Relaxed structures from a DFT study of these cases:
- a Si dangling bond (backed by two N and one O) with added F near the interface of Si2N2O on Si(001)
- a Si dangling bond (backed by two N and one O) near the interface of Si2N2O on Si(001)

They can include metastable forms and reference structures, such as a clean host or a free molecule. Learned potentials proposed many of the starting structures, and made any amorphous part.

A periodic cell (FH8N50O25Si161, charge +1), relaxed in r2SCAN:
245
Lattice="11.5491 0 0 0 11.5491 0 -0.0578 0.2343 28.0609" pbc="T T T"
O 7.328 7.432 0.072
N 11.313 0.248 0.175
N 3.487 3.336 0.357
Si 9.475 3.931 0.718
Si 6.53 11.489 0.681
Si 1.369 0.333 0.903
Si 5.091 3.706 0.916
Si 5.889 7.616 0.876
Si 1.342 7.769 0.932
Si 9.688 0.11 0.995
Si 10.457 7.81 0.994
Si 2.062 4.026 1.147
Si 1.888 9.81 2.047
Si 5.808 1.817 2.1
Si 9.608 5.876 2.089
Si 5.962 9.64 2.096
Si 9.517 2.077 2.249
Si 5.577 5.704 2.197
Si 9.746 9.68 2.253
Si 1.662 2.087 2.417
Si 1.91 5.98 2.377
Si 3.895 9.755 3.376
Si 3.803 1.922 3.484
Si 7.635 5.814 3.457
Si 7.617 1.995 3.59
Si 11.461 5.775 3.606
Si 7.78 9.618 3.574
Si 0.082 9.748 3.62
Si 11.35 2.047 3.744
Si 3.818 5.928 3.698
Si 3.827 0.046 4.88
Si 3.829 3.88 4.874
Si 7.666 3.937 4.903
Si 7.677 7.705 4.918
Si 11.526 7.767 4.921
Si 3.863 7.898 4.917
Si 7.693 11.585 4.909
Si 11.505 0.078 5.012
Si 11.47 3.947 5.055
Si 1.923 0.072 6.291
Si 5.754 0.062 6.256
Si 1.924 3.893 6.274
Si 5.739 3.937 6.254
Si 9.536 3.934 6.343
Si 9.599 7.748 6.302
Si 1.921 7.786 6.272
Si 5.764 7.803 6.304
Si 9.573 11.596 6.335
Si 5.76 2.008 7.611
Si 1.939 5.827 7.612
Si 5.734 5.841 7.64
Si 1.922 1.994 7.652
Si 9.579 1.992 7.669
Si 9.585 5.839 7.693
Si 1.898 9.699 7.654
Si 5.761 9.725 7.665
Si 9.574 9.676 7.686
Si -0.018 1.997 8.995
Si 3.848 2.02 8.995
Si 7.656 2.003 9.017
Si 0.012 5.798 8.981
Si 3.822 5.816 9.015
Si 7.649 5.832 9.031
Si -0.019 9.69 9.019
Si 3.829 9.714 9.02
Si 7.657 9.719 9.057
Si 0.008 7.72 10.319
Si 3.828 7.752 10.332
Si -0.014 0.091 10.363
Si 3.84 0.124 10.368
Si 7.662 0.115 10.411
Si -0.001 3.896 10.396
Si 3.821 3.901 10.416
Si 7.665 3.899 10.414
Si 7.647 7.762 10.362
Si 9.62 7.724 11.636
Si 9.62 0.102 11.727
Si 1.917 0.161 11.723
Si 5.723 7.721 11.71
Si 1.921 7.756 11.693
Si 5.731 0.122 11.776
Si 1.898 3.894 11.813
Si 5.738 3.877 11.791
Si 9.619 3.889 11.761
Si 9.635 9.65 12.947
Si 1.913 9.738 12.953
Si 5.701 9.67 12.991
Si 5.756 5.809 13.115
Si 1.929 5.868 13.112
Si 9.585 5.854 13.057
Si 9.667 1.977 13.176
Si 1.896 1.994 13.261
Si 5.728 2.007 13.256
Si 7.678 9.534 14.203
Si 3.777 9.693 14.342
Si 0.01 9.82 14.28
Si 11.503 5.982 14.39
Si 7.745 1.934 14.524
Si 3.858 5.797 14.505
Si 7.689 5.768 14.467
Si -0.023 2.034 14.692
Si 3.796 1.985 14.707
Si 7.674 11.363 15.587
Si 7.617 7.739 15.731
Si 3.789 7.795 15.721
Si -0.009 7.988 15.664
Si 7.839 3.881 15.901
Si 0.011 4.181 15.854
Si 3.808 11.443 15.91
Si 11.451 11.488 15.943
Si 3.816 4.003 16.085
Si 9.575 8.212 16.91
Si 5.859 10.687 16.881
Si 1.865 7.856 17.077
Si 5.668 8.176 17.051
Si 5.91 3.667 17.212
Si 9.378 11.112 17.16
Si 9.753 4.41 17.331
Si 1.809 4.629 17.33
Si 1.841 11.101 17.255
O 9.298 0.998 18.001
N 1.691 6.295 18.048
N 1.921 9.436 17.982
N 9.113 9.583 18.054
N 6.086 2.191 18.259
H 10.101 3.343 18.295
O 5.344 7.271 18.436
O 1.527 3.495 18.513
Si 9.782 6.577 18.471
N 1.94 0.635 18.633
N 6.339 4.686 18.619
Si 6.167 0.491 18.706
N 8.274 7.146 19.106
Si 1.741 2.188 19.433
Si 5.568 5.984 19.409
Si 8.863 1.445 19.482
Si 6.666 3.252 19.491
Si 8.308 8.847 19.469
N 4.866 11.198 19.591
Si 3.327 0.317 19.721
Si 1.102 6.553 19.683
N 11.019 7.052 19.685
Si 1.641 9.456 19.669
N 7.5 0.474 19.873
O 6.821 9.377 19.923
N 3.384 2.023 20.001
N 8.262 3.007 19.957
N 4.18 5.136 20.016
H 7.973 6.678 19.955
O 0.069 9.668 20.008
O 10.132 1.151 20.448
N 2.098 7.908 20.36
N 2.545 10.578 20.627
Si 4.158 3.358 20.701
Si 10.832 8.435 20.736
Si 5.536 10.024 20.728
O 5.749 3.099 20.849
N 1.358 5.299 20.787
O 6.317 6.476 20.832
N 0.816 2.471 20.949
N 9.21 8.803 20.951
Si 3.009 5.407 21.159
N 4.756 8.575 21.41
Si 7.489 0.349 21.59
Si 10.843 2.055 21.594
Si 8.439 3.269 21.671
Si 3.109 8.258 21.738
O 10.052 3.49 21.778
Si 1.338 3.869 21.81
N 3.07 3.874 21.882
N 6.019 11.136 21.985
H 7.706 4.452 22.095
Si 5.945 7.456 22.089
O 11.487 8.334 22.22
Si 2.404 10.781 22.299
N 8.701 10.991 22.349
N 8.026 1.784 22.488
Si 8.676 9.312 22.495
N 3.036 6.593 22.555
O 3.599 11.734 22.715
N 7.156 8.49 22.758
O 1.047 11.415 22.836
F 1.641 6.645 22.955
N 2.608 9.254 23.01
Si 5.122 0.326 23.216
N 10.736 1.421 23.22
Si 9.115 0.731 23.423
N 5.14 2.043 23.371
N 0.765 4.2 23.443
N 5.339 6.36 23.414
H 6.023 2.531 23.453
H 6.759 8.836 23.633
O 7.936 6.062 23.808
Si 11.073 8.135 23.781
Si 0.783 1.072 23.898
N 10.546 6.528 23.918
N 2.18 2.109 23.964
N 9.684 9.139 23.953
Si 3.812 5.927 24.112
Si 3.846 2.575 24.318
Si 11.304 5.109 24.412
N 3.463 4.296 24.46
Si 6.524 5.967 24.568
Si 1.847 3.652 24.693
Si 2.195 9.394 24.676
Si 9.199 5.972 24.781
N 5.392 11.366 24.812
N 0.838 8.303 24.91
H 1.871 10.769 24.908
N 8.487 11.595 24.914
N 9.85 4.382 24.997
H 5.262 10.411 25.118
O 6.525 4.481 25.203
Si 9.155 10.062 25.309
N 3.186 6.814 25.414
O 0.54 0.692 25.455
O 6.407 7.136 25.702
N 0.679 5.537 25.849
O 3.435 9.312 25.781
Si 1.473 7.018 25.892
N 4.104 2.067 25.978
Si 5.404 0.973 26.082
N 6.836 1.974 26.146
O 8.011 9.223 26.122
O 8.886 6.723 26.185
N 9.777 1.768 26.319
O 10.362 10.512 26.308
Si 8.239 1.011 26.382
N 1.601 3.228 26.351
Si 9.737 3.466 26.435
Si 10.95 0.494 26.558
Si 6.85 3.643 26.595
Si 7.659 7.718 26.577
Si 3.527 7.956 26.688
Si 2.921 2.428 27.163
Si 0.782 4.433 27.264
N 8.345 3.914 27.352
N 1.971 7.664 27.412
O 5.441 11.647 27.458
O 5.746 4.262 27.558
H 10.004 8.171 27.638
N 10.761 4.026 27.68
O 4.71 8.006 27.739
O 2.394 1.004 27.793
N 8.129 0.31 28.008

A periodic cell (FH8N50O25Si161, charge +1), relaxed in HSE06:
245
Lattice="11.5491 0 0 0 11.5491 0 -0.0578 0.2343 28.0609" pbc="T T T"
O 7.327 7.458 0.077
N 11.33 0.198 0.187
N 3.525 3.265 0.42
Si 9.482 3.904 0.743
Si 6.544 11.479 0.687
Si 1.38 0.262 0.937
Si 5.874 7.614 0.856
Si 1.346 7.709 0.905
Si 9.698 0.082 0.998
Si 5.126 3.669 0.964
Si 10.464 7.785 1.011
Si 2.109 3.958 1.215
Si 5.835 1.786 2.142
Si 9.612 5.857 2.104
Si 5.957 9.628 2.094
Si 1.887 9.745 2.058
Si 5.584 5.701 2.196
Si 9.533 2.047 2.26
Si 9.751 9.659 2.265
Si 1.92 5.95 2.383
Si 1.675 2.02 2.454
Si 3.897 9.738 3.382
Si 3.821 1.894 3.507
Si 7.636 5.808 3.462
Si 7.641 1.979 3.615
Si 11.468 5.758 3.61
Si 7.777 9.604 3.574
Si 0.084 9.721 3.63
Si 3.828 5.92 3.702
Si 11.354 2.026 3.765
Si 3.833 3.87 4.874
Si 7.672 3.933 4.909
Si 7.678 7.697 4.924
Si 11.527 7.747 4.93
Si 3.866 7.889 4.924
Si 3.83 11.572 4.897
Si 7.702 11.566 4.92
Si 11.509 0.055 5.022
Si 11.475 3.936 5.062
Si 1.925 0.065 6.301
Si 5.76 0.053 6.262
Si 1.93 3.891 6.276
Si 5.741 3.935 6.254
Si 9.54 3.936 6.346
Si 9.599 7.743 6.306
Si 1.921 7.781 6.277
Si 5.766 7.799 6.308
Si 9.578 11.584 6.344
Si 5.759 2.008 7.607
Si 1.939 5.825 7.615
Si 5.733 5.84 7.642
Si 1.92 1.995 7.652
Si 9.58 1.993 7.664
Si 9.585 5.839 7.698
Si 1.896 9.695 7.66
Si 5.763 9.721 7.67
Si 9.575 9.669 7.693
Si 3.845 2.03 8.989
Si 7.656 2.015 9.007
Si 11.527 2.007 8.993
Si 0.011 5.806 8.984
Si 3.821 5.823 9.016
Si 7.647 5.84 9.031
Si 3.828 9.721 9.021
Si 11.528 9.694 9.024
Si 7.657 9.724 9.059
Si 0.005 7.727 10.323
Si 3.824 7.763 10.33
Si -0.021 0.102 10.358
Si 3.835 0.138 10.358
Si 7.661 0.132 10.396
Si -0.007 3.905 10.396
Si 3.815 3.911 10.413
Si 7.66 3.91 10.41
Si 7.644 7.77 10.362
Si 9.615 7.74 11.637
Si 9.609 0.124 11.718
Si 1.911 0.182 11.71
Si 5.717 7.741 11.706
Si 1.918 7.772 11.692
Si 5.731 0.153 11.754
Si 1.892 3.911 11.81
Si 5.733 3.897 11.784
Si 9.61 3.908 11.759
Si 9.622 9.676 12.935
Si 1.907 9.764 12.94
Si 5.703 9.707 12.962
Si 5.742 5.83 13.108
Si 1.919 5.885 13.109
Si 9.574 5.872 13.058
Si 5.723 2.029 13.243
Si 9.652 1.999 13.17
Si 1.885 2.01 13.251
Si 7.664 9.567 14.19
Si 3.787 9.746 14.308
Si -0.001 9.87 14.258
Si 11.494 6.016 14.387
Si 7.731 1.963 14.522
Si 3.846 5.82 14.502
Si 7.671 5.796 14.461
Si 3.791 2.003 14.686
Si 11.511 2.063 14.678
Si 11.515 8.043 15.635
Si 7.661 11.388 15.583
Si 7.582 7.775 15.714
Si 3.8 7.853 15.668
Si -0.004 4.207 15.843
Si 7.81 3.914 15.9
Si 3.806 11.473 15.899
Si 11.438 11.529 15.933
Si 3.803 4.008 16.068
Si 9.538 8.265 16.873
Si 5.85 10.702 16.884
Si 1.878 7.954 16.991
Si 5.641 8.187 17.054
Si 5.883 3.669 17.22
Si 9.366 11.144 17.157
Si 1.835 11.167 17.247
Si 9.731 4.453 17.305
Si 1.802 4.638 17.31
N 1.756 6.367 17.904
O 9.294 1.021 18.009
N 1.901 9.507 17.96
N 9.097 9.615 18.038
N 6.097 2.2 18.265
H 10.047 3.398 18.288
Si 9.776 6.631 18.414
O 5.277 7.255 18.409
O 1.491 3.499 18.497
N 1.958 0.693 18.623
N 6.255 4.692 18.628
Si 6.176 0.5 18.715
N 8.272 7.177 19.073
Si 5.432 5.972 19.409
Si 8.864 1.472 19.49
Si 1.753 2.235 19.466
Si 6.66 3.275 19.495
Si 1.179 6.742 19.477
N 11.076 7.18 19.519
Si 8.302 8.869 19.458
N 4.871 11.222 19.592
Si 3.341 0.367 19.709
Si 1.661 9.553 19.667
N 7.511 0.488 19.878
H 7.899 6.676 19.871
O 6.816 9.393 19.938
N 3.402 2.072 19.988
N 8.255 3.03 19.968
N 4.022 5.122 20.003
O 0.098 9.752 20.07
N 2.118 8.003 20.285
O 10.161 1.22 20.434
N 1.327 5.361 20.485
Si 4.165 3.434 20.639
N 2.546 10.679 20.63
Si 10.868 8.458 20.684
Si 5.503 10.017 20.741
O 6.223 6.457 20.801
O 5.744 3.151 20.851
N 9.242 8.813 20.917
N 0.918 2.373 21.098
Si 2.87 5.385 21.252
F 0.28 5.468 21.433
N 4.715 8.585 21.426
Si 7.478 0.334 21.587
Si 10.858 2.081 21.618
Si 8.43 3.253 21.688
O 10.036 3.475 21.829
Si 3.058 8.112 21.769
N 3.144 3.854 21.923
N 5.997 11.153 21.985
H 7.695 4.426 22.138
Si 5.898 7.446 22.071
O 11.502 8.176 22.162
Si 2.415 10.752 22.304
N 8.687 10.968 22.346
Si 1.735 3.115 22.432
N 8.021 1.759 22.49
N 2.974 6.539 22.48
Si 8.682 9.281 22.46
N 7.168 8.451 22.714
O 3.586 11.685 22.824
O 1.055 11.373 22.881
N 2.565 9.214 22.978
Si 5.122 0.323 23.242
N 10.731 1.394 23.236
Si 9.104 0.703 23.413
N 5.114 2.041 23.426
H 5.974 2.567 23.375
N 5.364 6.383 23.436
N 0.866 4.152 23.536
H 6.803 8.757 23.615
Si 11.08 8.031 23.717
N 2.148 2.138 23.845
Si 0.741 1.004 23.932
O 7.939 6.036 23.858
N 9.723 9.095 23.901
Si 3.764 5.989 23.952
N 10.537 6.447 23.954
Si 3.839 2.623 24.37
Si 11.28 5.008 24.357
N 3.491 4.334 24.52
Si 6.513 5.975 24.599
Si 2.158 9.297 24.636
Si 9.194 5.915 24.827
N 0.853 8.134 24.83
N 5.442 11.346 24.825
H 1.672 10.606 24.946
N 8.525 11.561 24.917
Si 1.868 3.944 24.961
N 9.856 4.325 25.025
H 5.254 10.401 25.125
O 6.532 4.492 25.255
Si 9.216 10.024 25.27
N 3.211 6.804 25.368
O 0.608 0.718 25.505
O 6.434 7.148 25.729
N 0.849 5.34 25.78
Si 1.526 6.924 25.842
O 3.399 9.295 25.754
N 4.079 2.014 25.981
Si 5.43 0.962 26.071
N 6.863 1.956 26.142
O 8.106 9.182 26.116
O 8.9 6.665 26.234
O 10.439 10.483 26.249
N 9.803 1.725 26.343
Si 8.257 0.972 26.383
N 1.657 3.127 26.445
Si 9.752 3.418 26.463
Si 10.982 0.46 26.571
Si 6.872 3.621 26.61
Si 7.695 7.702 26.591
Si 3.523 7.937 26.65
Si 2.967 2.343 27.241
N 8.368 3.872 27.377
Si 0.815 4.327 27.353
N 1.961 7.591 27.375
O 5.453 11.672 27.47
O 5.772 4.193 27.601
N 10.773 4.008 27.698
O 4.684 7.998 27.73
H 10.003 8.153 27.658
O 2.442 0.921 27.859
N 8.142 0.282 28.011

A periodic cell (FH8N50O25Si161, charge -1), relaxed in HSE06:
245
Lattice="11.5491 0 0 0 11.5491 0 -0.0578 0.2343 28.0609" pbc="T T T"
O 7.544 7.3 0.012
N 11.329 0.188 0.204
N 3.486 3.305 0.379
Si 9.484 3.903 0.717
Si 6.059 7.548 0.709
Si 6.52 11.469 0.659
Si 1.373 0.301 0.923
Si 5.101 3.668 0.893
Si 1.411 7.745 0.893
Si 9.687 0.087 0.981
Si 10.514 7.78 1.009
Si 2.066 3.974 1.175
Si 6.014 9.566 2.017
Si 5.82 1.789 2.102
Si 5.627 5.695 2.126
Si 9.643 5.848 2.096
Si 1.915 9.775 2.052
Si 9.535 2.052 2.248
Si 9.776 9.659 2.247
Si 1.682 2.046 2.449
Si 1.938 5.958 2.364
Si 3.945 9.708 3.341
Si 7.655 5.801 3.442
Si 3.828 1.89 3.49
Si 7.795 9.595 3.547
Si 7.632 1.975 3.586
Si 11.491 5.763 3.605
Si 0.105 9.728 3.62
Si 3.867 5.917 3.65
Si 11.356 2.019 3.756
Si 3.854 3.871 4.849
Si 7.678 3.924 4.893
Si -0.01 7.75 4.922
Si 7.684 7.691 4.907
Si 3.884 7.872 4.901
Si 3.859 11.552 4.865
Si 7.703 11.56 4.896
Si 11.519 0.053 5.02
Si 11.486 3.932 5.053
Si 5.751 3.925 6.248
Si 1.947 3.885 6.259
Si 9.546 3.926 6.337
Si 9.604 7.738 6.296
Si 1.937 7.771 6.264
Si 5.775 7.79 6.3
Si 1.947 11.597 6.281
Si 5.77 11.59 6.256
Si 9.578 11.576 6.332
Si 1.935 1.981 7.637
Si 5.765 1.996 7.607
Si 1.944 5.815 7.606
Si 5.737 5.83 7.638
Si 9.579 1.982 7.662
Si 9.584 5.831 7.691
Si 1.906 9.684 7.653
Si 5.765 9.71 7.671
Si 9.572 9.662 7.69
Si -0.014 1.991 8.984
Si 3.849 2.014 8.994
Si 7.657 1.997 9.018
Si 0.012 5.793 8.977
Si 3.822 5.811 9.014
Si 7.648 5.826 9.033
Si -0.018 9.682 9.017
Si 3.829 9.708 9.026
Si 7.657 9.709 9.068
Si 0.002 7.714 10.321
Si 3.82 7.747 10.336
Si 3.831 0.122 10.373
Si 7.654 0.112 10.419
Si 11.526 0.088 10.361
Si -0.009 3.891 10.392
Si 3.812 3.899 10.417
Si 7.657 3.896 10.418
Si 7.638 7.752 10.374
Si 9.614 7.721 11.644
Si 9.611 0.104 11.737
Si 1.901 0.164 11.727
Si 5.708 7.719 11.721
Si 1.91 7.754 11.698
Si 5.717 0.127 11.786
Si 1.886 3.896 11.815
Si 5.725 3.882 11.796
Si 9.61 3.892 11.765
Si 9.62 9.649 12.956
Si 1.892 9.741 12.955
Si 5.68 9.672 12.999
Si 5.726 5.811 13.131
Si 1.907 5.868 13.122
Si 9.572 5.856 13.072
Si 9.647 1.987 13.186
Si 1.871 2 13.267
Si 5.705 2.018 13.265
Si 7.657 9.545 14.21
Si 3.752 9.696 14.348
Si -0.007 9.824 14.293
Si 11.488 5.991 14.414
Si 7.72 1.955 14.535
Si 3.823 5.793 14.53
Si 7.663 5.788 14.472
Si 3.767 1.991 14.715
Si 11.502 2.054 14.707
Si 7.644 11.377 15.588
Si 3.738 7.801 15.731
Si 7.572 7.758 15.744
Si 11.509 8 15.691
Si 7.79 3.912 15.913
Si -0.022 4.203 15.895
Si 3.787 11.447 15.911
Si 11.429 11.505 15.941
Si 3.749 3.998 16.117
Si 9.526 8.245 16.918
Si 5.836 10.699 16.901
Si 1.827 7.871 17.123
Si 5.612 8.177 17.067
Si 5.852 3.676 17.22
Si 9.353 11.147 17.159
Si 9.697 4.468 17.342
Si 1.82 11.129 17.26
Si 1.746 4.644 17.428
O 9.278 1.03 17.993
N 1.906 9.472 17.97
N 9.084 9.624 18.035
N 1.636 6.312 18.11
N 6.087 2.214 18.247
H 10.038 3.39 18.288
O 5.233 7.253 18.41
Si 9.736 6.643 18.507
N 1.925 0.669 18.613
O 1.417 3.533 18.621
N 6.231 4.709 18.611
Si 6.16 0.522 18.723
N 8.218 7.218 19.104
Si 5.359 5.956 19.406
Si 8.854 1.494 19.48
Si 1.718 2.195 19.491
Si 6.652 3.294 19.482
Si 8.283 8.914 19.477
N 4.858 11.239 19.579
Si 3.316 0.345 19.712
N 10.986 7.158 19.67
Si 1.652 9.526 19.674
Si 1.075 6.677 19.754
N 7.498 0.522 19.872
N 3.385 2.048 19.941
N 8.25 3.055 19.941
N 3.925 5.079 19.902
H 7.789 6.734 19.886
O 6.817 9.465 19.93
O 0.069 9.761 19.959
N 2.107 7.997 20.325
O 10.149 1.231 20.411
Si 4.135 3.417 20.584
N 2.52 10.656 20.627
Si 10.831 8.555 20.712
O 5.718 3.165 20.813
O 6.133 6.439 20.793
Si 5.522 10.091 20.763
N 9.217 8.906 20.921
N 0.918 2.315 21.077
N 1.155 5.581 21.078
Si 2.891 5.387 21.269
N 4.768 8.675 21.404
Si 7.475 0.395 21.597
Si 10.856 2.082 21.61
Si 8.454 3.3 21.668
O 10.073 3.519 21.726
Si 3.158 8.153 21.746
N 3.144 3.827 21.872
N 5.984 11.255 21.98
H 7.713 4.483 22.064
Si 5.845 7.42 22.1
O -0.003 8.407 22.167
N 3.473 6.576 22.298
Si 2.385 10.721 22.317
Si 1.752 3.063 22.414
N 8.65 11.004 22.364
N 8.042 1.814 22.474
Si 8.637 9.313 22.483
Si 0.385 5.612 22.696
N 7.171 8.414 22.715
O 3.572 11.676 22.744
O 1.002 11.318 22.864
N 2.598 9.183 22.995
Si 5.07 0.413 23.232
N 10.717 1.388 23.204
Si 9.096 0.738 23.425
N 5.004 2.124 23.428
H 5.859 2.662 23.449
N 0.797 4.127 23.367
N 5.514 6.37 23.524
N 10.657 6.434 23.499
F 1.508 6.492 23.485
Si 11.081 8.109 23.721
H 6.948 8.487 23.706
N 2.122 2.055 23.759
O 8.143 5.929 23.783
Si 0.728 0.993 23.906
N 9.695 9.121 23.901
Si 3.868 6.034 23.965
Si 3.69 2.698 24.375
N 3.338 4.421 24.481
Si 9.54 5.696 24.607
Si 6.751 5.891 24.558
Si 2.189 9.36 24.662
H 1.877 10.746 24.849
N 5.401 11.421 24.804
N 9.806 4.12 24.938
Si 1.626 4.237 24.94
N 8.522 11.579 24.93
N 0.773 8.336 24.955
H 5.278 10.459 25.08
O 6.576 4.417 25.196
N 3.24 6.956 25.297
Si 9.228 10.044 25.287
O 0.571 0.709 25.48
O 6.729 7.011 25.731
O 3.423 9.405 25.801
N 0.9 5.497 25.939
Si 1.53 7.038 25.852
N 4.031 2.075 25.965
O 9.294 6.721 25.959
Si 5.381 1.016 26.067
N 6.845 1.952 26.174
O 8.192 9.149 26.159
N 1.572 3.195 26.344
O 10.434 10.505 26.277
Si 8.249 0.984 26.4
N 9.782 1.722 26.44
Si 9.755 3.454 26.409
Si 8.018 7.579 26.513
Si 10.971 0.487 26.577
Si 6.902 3.626 26.589
Si 3.601 8.006 26.619
Si 2.874 2.43 27.16
Si 0.779 4.408 27.311
N 8.355 3.882 27.416
N 2.067 7.691 27.391
O 5.745 4.193 27.536
O 5.405 11.697 27.463
O 4.864 7.984 27.598
N 10.76 4.028 27.705
H 10.052 8.141 27.657
O 2.376 1.007 27.821
N 8.116 0.259 28.023

A periodic cell (H8N50O25Si161), relaxed in r2SCAN:
244
Lattice="11.5491 0 0 0 11.5491 0 -0.0578 0.2343 28.0609" pbc="T T T"
N 11.326 0.171 0.206
N 3.479 3.304 0.375
Si 9.456 3.888 0.684
Si 6.048 7.554 0.695
Si 6.523 11.44 0.667
Si 1.374 0.281 0.936
Si 5.104 3.664 0.865
Si 1.379 7.748 0.9
Si 9.683 0.067 0.992
Si 10.489 7.773 0.991
Si 2.054 3.962 1.183
Si 6.017 9.552 2.027
Si 5.817 1.784 2.082
Si 5.618 5.692 2.098
Si 9.627 5.835 2.071
Si 1.913 9.764 2.06
Si 9.521 2.047 2.234
Si 9.766 9.643 2.252
Si 1.923 5.953 2.354
Si 1.674 2.034 2.454
Si 3.943 9.699 3.344
Si 7.644 5.799 3.424
Si 3.827 1.886 3.484
Si 7.622 1.971 3.577
Si 11.474 5.758 3.594
Si 3.86 5.911 3.632
Si 7.792 9.59 3.558
Si 0.097 9.721 3.623
Si 11.341 2.018 3.749
Si 3.849 3.87 4.843
Si 7.668 3.924 4.881
Si 7.68 7.681 4.905
Si 11.531 7.743 4.921
Si 3.88 7.86 4.896
Si 3.856 11.55 4.862
Si 7.697 11.561 4.896
Si 11.508 0.053 5.016
Si 11.475 3.931 5.046
Si 5.745 3.928 6.243
Si 1.938 3.888 6.252
Si 9.537 3.929 6.331
Si 9.598 7.735 6.297
Si 1.932 7.768 6.26
Si 5.771 7.786 6.298
Si 1.94 11.6 6.276
Si 5.765 11.591 6.255
Si 9.571 11.578 6.334
Si 1.929 1.985 7.632
Si 5.76 2 7.604
Si 1.939 5.816 7.607
Si 5.734 5.83 7.639
Si 1.901 9.685 7.648
Si 9.574 1.986 7.66
Si 9.581 5.83 7.692
Si 5.762 9.709 7.667
Si 9.568 9.663 7.689
Si -0.019 1.998 8.983
Si 3.844 2.021 8.989
Si 7.653 2.003 9.016
Si 0.008 5.799 8.981
Si 3.819 5.816 9.015
Si 7.646 5.831 9.034
Si 3.825 9.712 9.021
Si 11.528 9.687 9.017
Si 7.652 9.713 9.066
Si -0.001 7.722 10.327
Si 3.819 7.754 10.338
Si 3.827 0.129 10.367
Si 7.651 0.118 10.415
Si 11.522 0.096 10.361
Si -0.011 3.897 10.395
Si 3.81 3.905 10.416
Si 7.655 3.901 10.418
Si 7.637 7.758 10.375
Si 9.606 0.115 11.737
Si 1.901 0.173 11.725
Si 5.709 7.729 11.724
Si 9.61 7.735 11.651
Si 1.911 7.765 11.703
Si 5.714 0.137 11.78
Si 1.886 3.906 11.817
Si 5.724 3.89 11.795
Si 9.607 3.902 11.769
Si 5.682 9.688 12.997
Si 9.616 9.666 12.965
Si 1.895 9.754 12.961
Si 5.728 5.818 13.132
Si 1.912 5.878 13.127
Si 9.569 5.867 13.076
Si 9.642 1.997 13.192
Si 1.874 2.009 13.266
Si 5.705 2.027 13.262
Si 7.652 9.573 14.222
Si -0.004 9.839 14.297
Si 11.489 6.003 14.412
Si 3.758 9.711 14.351
Si 7.713 1.973 14.542
Si 3.831 5.801 14.537
Si 7.661 5.807 14.481
Si 3.771 2.003 14.715
Si 11.504 2.058 14.704
Si 7.649 11.406 15.61
Si 3.75 7.813 15.73
Si 7.556 7.78 15.749
Si 11.511 8.013 15.69
Si 7.781 3.928 15.923
Si -0.018 4.205 15.881
Si 3.799 11.467 15.914
Si 11.441 11.518 15.955
Si 3.758 4.002 16.127
Si 9.52 8.272 16.898
Si 5.842 10.739 16.929
Si 1.836 7.881 17.108
Si 5.603 8.214 17.09
Si 9.367 11.177 17.175
Si 5.855 3.71 17.253
Si 9.702 4.471 17.327
Si 1.842 11.143 17.263
Si 1.748 4.651 17.406
O 9.324 1.069 18.019
N 1.935 9.476 17.974
N 9.078 9.644 18.047
N 1.639 6.313 18.095
N 6.144 2.259 18.305
H 10.059 3.415 18.297
Si 9.709 6.646 18.46
O 5.207 7.32 18.459
N 1.969 0.707 18.608
O 1.42 3.564 18.633
N 6.191 4.76 18.653
Si 6.19 0.556 18.759
N 8.2 7.223 19.086
Si 5.331 6.022 19.449
Si 8.882 1.572 19.484
Si 1.773 2.227 19.472
Si 6.68 3.369 19.528
Si 8.27 8.916 19.47
N 10.962 7.145 19.631
N 4.89 11.267 19.639
Si 3.346 0.376 19.723
Si 1.045 6.64 19.726
Si 1.672 9.501 19.671
N 7.551 0.572 19.896
N 3.438 2.102 19.942
H 7.785 6.731 19.871
O 0.082 9.754 19.94
N 8.297 3.143 19.996
N 3.9 5.178 20.019
O 6.807 9.458 19.97
N 2.095 7.954 20.343
O 10.187 1.379 20.434
Si 4.167 3.485 20.617
N 2.522 10.664 20.604
Si 10.828 8.54 20.663
O 6.167 6.482 20.82
Si 5.518 10.081 20.809
O 5.755 3.243 20.868
N 9.219 8.897 20.91
N 1.034 5.477 21.02
N 0.999 2.323 21.1
Si 2.77 5.381 21.366
N 4.73 8.64 21.468
Si 7.539 0.413 21.609
Si 10.958 2.118 21.64
Si 8.524 3.379 21.709
O 10.25 3.728 21.785
Si 3.08 8.127 21.815
N 3.197 3.842 21.929
N 6.055 11.252 22.013
H 7.826 4.571 22.13
Si 5.901 7.471 22.117
O 0.018 8.34 22.099
Si 2.404 10.762 22.286
Si 11.496 5.148 22.405
N 8.743 11.03 22.352
N 8.153 1.865 22.48
Si 1.857 3.017 22.451
N 3.055 6.57 22.535
Si 8.69 9.327 22.477
N 7.193 8.468 22.74
O 3.618 11.713 22.658
O 1.036 11.359 22.875
N 2.579 9.247 22.996
Si 5.099 0.416 23.232
N 10.776 1.458 23.227
Si 9.163 0.753 23.444
N 0.898 4.148 23.352
N 10.665 6.284 23.391
N 5.049 2.127 23.458
H 5.907 2.663 23.499
N 5.448 6.372 23.467
Si 11.106 7.961 23.613
H 6.947 8.594 23.723
N 2.189 2.029 23.798
O 8.113 5.944 23.754
Si 0.78 1.009 23.946
N 9.76 9.046 23.866
Si 3.83 6.019 24.017
Si 3.746 2.692 24.428
N 3.361 4.399 24.537
Si 6.7 5.883 24.511
Si 9.506 5.654 24.582
Si 2.108 9.308 24.637
N 0.83 8.093 24.787
N 5.368 11.385 24.8
N 9.765 4.066 24.873
N 8.56 11.531 24.907
Si 1.644 4.224 24.961
H 1.543 10.576 24.962
O 6.548 4.395 25.136
H 5.22 10.419 25.06
Si 9.29 9.991 25.253
N 3.253 6.894 25.373
O 0.604 0.736 25.511
O 6.702 7 25.687
O 3.373 9.391 25.737
N 0.868 5.455 25.933
O 9.286 6.677 25.922
Si 1.541 6.967 25.882
N 4.053 2.049 26.001
Si 5.384 0.968 26.079
N 6.849 1.911 26.138
O 8.224 9.115 26.111
O 10.504 10.466 26.232
N 1.575 3.163 26.347
Si 8.252 0.94 26.386
N 9.783 1.688 26.404
Si 9.736 3.419 26.37
Si 6.88 3.598 26.542
Si 8.004 7.552 26.478
Si 10.985 0.465 26.584
Si 3.573 8.031 26.625
Si 2.879 2.406 27.18
Si 0.764 4.363 27.319
N 8.335 3.869 27.36
N 2.022 7.721 27.38
O 5.72 4.17 27.483
O 5.415 11.638 27.459
O 4.847 8.049 27.588
H 10.039 8.144 27.635
N 10.733 4.001 27.664
O 2.383 0.978 27.829
O 7.466 7.52 28.031
N 8.121 11.777 28.01
